Relaxed surfaces of CoNi3 (Cmmm)

Miller indices refer to the conventional cell with roughly a = 7.0 Å, b = 4.9 Å, c = 2.5 Å. A slab's termination, or an adsorbate's site, needn't be the most stable one. Unless it was free, the lattice is the bulk crystal's, which may come from another functional.

A (110) slab (3 Co and 9 Ni atoms, net moment 11.5 μB), relaxed in RPBE with the first 6 atoms held:
12
Lattice="2.5013 0 0 0 4.3678 0 0 0 24.2878" pbc="T T F"
Ni 1.251 2.19 5.788
Co 0 4.367 5.797
Ni 1.251 0.745 7.812
Ni 0 2.928 7.808
Co 0 1.486 9.867
Ni 1.251 3.67 9.867
Ni 0 0.043 11.917
Ni 1.251 2.234 11.922
Ni 1.251 0.781 13.957
Co 0 2.963 13.999
Ni 0 1.535 15.994
Ni 1.251 3.704 15.994

A (110) slab with O added as an adsorbate (12 Co, 36 Ni and 1 O atoms, net moment 45.9 μB), relaxed in RPBE with the first 24 atoms held:
49
Lattice="5.0026 4.3678 0 -5.0026 4.3678 0 0 0 24.2878" pbc="T T F"
Ni 0 1.538 5.791
Ni -3.752 3.707 5.792
Ni -1.251 3.707 5.792
Ni 1.251 3.707 5.792
Ni 3.752 3.707 5.792
Ni -2.501 5.906 5.791
Ni 0 5.906 5.791
Ni 2.501 5.906 5.791
Co -2.501 2.965 7.788
Co 0 2.965 7.788
Co 2.501 2.965 7.788
Ni -3.752 5.152 7.828
Ni -1.251 5.152 7.828
Ni 1.251 5.152 7.828
Ni 3.752 5.152 7.828
Co 0 7.333 7.788
Ni 0 0.046 9.867
Ni -1.251 2.229 9.867
Ni 1.251 2.229 9.867
Ni -2.501 4.413 9.867
Ni 0 4.413 9.867
Ni 2.501 4.413 9.867
Ni -1.251 6.597 9.867
Ni 1.251 6.597 9.867
Co 0.002 1.489 11.926
Ni -3.752 3.672 11.912
Ni -1.249 3.669 11.914
Ni 1.251 3.668 11.925
Ni 3.75 3.669 11.914
Co -2.504 5.857 11.926
Co 0.006 5.851 11.917
Co 2.496 5.851 11.917
Ni -2.498 2.921 13.953
Ni 0.005 2.926 13.978
Ni 2.497 2.926 13.978
Ni -3.752 5.119 13.986
Ni -1.246 5.1 13.963
Ni 1.251 5.099 13.987
Ni 3.748 5.1 13.963
Ni -0.003 7.289 13.953
Ni -1.287 2.152 15.957
Co -2.486 4.35 15.962
Ni -1.214 6.52 15.957
Ni 1.251 6.599 15.961
Co -0.015 8.718 15.962
Ni 1.251 2.116 16.094
Co -0.044 4.363 16.081
Co 2.545 4.363 16.081
O 1.251 3.648 17.206

A (110) slab with O added as an adsorbate (12 Co, 36 Ni and 1 O atoms, net moment 46 μB), relaxed in RPBE with the first 24 atoms held:
49
Lattice="5.0026 4.3678 0 -5.0026 4.3678 0 0 0 24.2878" pbc="T T F"
Ni 0 1.538 5.791
Ni -3.752 3.707 5.792
Ni -1.251 3.707 5.792
Ni 1.251 3.707 5.792
Ni 3.752 3.707 5.792
Ni -2.501 5.906 5.791
Ni 0 5.906 5.791
Ni 2.501 5.906 5.791
Co -2.501 2.965 7.788
Co 0 2.965 7.788
Co 2.501 2.965 7.788
Ni -3.752 5.152 7.828
Ni -1.251 5.152 7.828
Ni 1.251 5.152 7.828
Ni 3.752 5.152 7.828
Co 0 7.333 7.788
Ni 0 0.046 9.867
Ni -1.251 2.229 9.867
Ni 1.251 2.229 9.867
Ni -2.501 4.413 9.867
Ni 0 4.413 9.867
Ni 2.501 4.413 9.867
Ni -1.251 6.597 9.867
Ni 1.251 6.597 9.867
Co 0 1.485 11.922
Ni -3.752 3.666 11.919
Ni -1.248 3.669 11.918
Ni 1.251 3.665 11.919
Ni 3.75 3.669 11.918
Co -2.502 5.852 11.922
Co -0.003 5.853 11.918
Co 2.504 5.853 11.918
Ni -2.506 2.937 13.969
Ni 0.006 2.92 13.982
Ni 2.495 2.92 13.982
Ni -3.752 5.109 13.959
Ni -1.26 5.107 13.978
Ni 1.251 5.107 13.957
Ni 3.762 5.107 13.978
Ni 0.005 7.304 13.969
Ni -1.278 2.206 15.966
Co -0.004 4.366 15.969
Co 2.506 4.366 15.969
Ni 1.251 6.503 15.961
Ni -1.223 6.573 15.966
Ni 1.251 2.234 16.092
Co -2.446 4.347 16.071
Co 4.947 4.347 16.071
O -3.752 5.06 17.189

A (110) slab with O added as an adsorbate (12 Co, 36 Ni and 1 O atoms, net moment 45.8 μB), relaxed in RPBE with the first 24 atoms held:
49
Lattice="5.0026 4.3678 0 -5.0026 4.3678 0 0 0 24.2878" pbc="T T F"
Ni 0 1.538 5.791
Ni -3.752 3.707 5.792
Ni -1.251 3.707 5.792
Ni 1.251 3.707 5.792
Ni 3.752 3.707 5.792
Ni -2.501 5.906 5.791
Ni 0 5.906 5.791
Ni 2.501 5.906 5.791
Co -2.501 2.965 7.788
Co 0 2.965 7.788
Co 2.501 2.965 7.788
Ni -3.752 5.152 7.828
Ni -1.251 5.152 7.828
Ni 1.251 5.152 7.828
Ni 3.752 5.152 7.828
Co 0 7.333 7.788
Ni 0 0.046 9.867
Ni -1.251 2.229 9.867
Ni 1.251 2.229 9.867
Ni -2.501 4.413 9.867
Ni 0 4.413 9.867
Ni 2.501 4.413 9.867
Ni -1.251 6.597 9.867
Ni 1.251 6.597 9.867
Co 0.007 1.484 11.918
Ni -3.752 3.668 11.922
Ni -1.251 3.668 11.922
Ni 1.252 3.666 11.92
Ni 3.751 3.666 11.92
Co -2.501 5.852 11.926
Co -0.007 5.851 11.918
Co 2.501 5.853 11.904
Ni -2.501 2.928 13.96
Ni 0.012 2.916 13.987
Ni 2.501 2.921 13.987
Ni -3.744 5.104 13.982
Ni -1.258 5.104 13.982
Ni 1.247 5.115 13.951
Ni 3.756 5.115 13.951
Ni -0.012 7.284 13.987
Ni -1.256 2.2 15.973
Co 0.043 4.355 15.955
Co 2.501 4.429 15.952
Co 4.96 4.355 15.955
Ni 1.256 6.568 15.973
Ni 1.226 2.213 16.105
Co -2.501 4.34 16.082
Ni -1.226 6.581 16.105
O -2.501 5.774 17.221
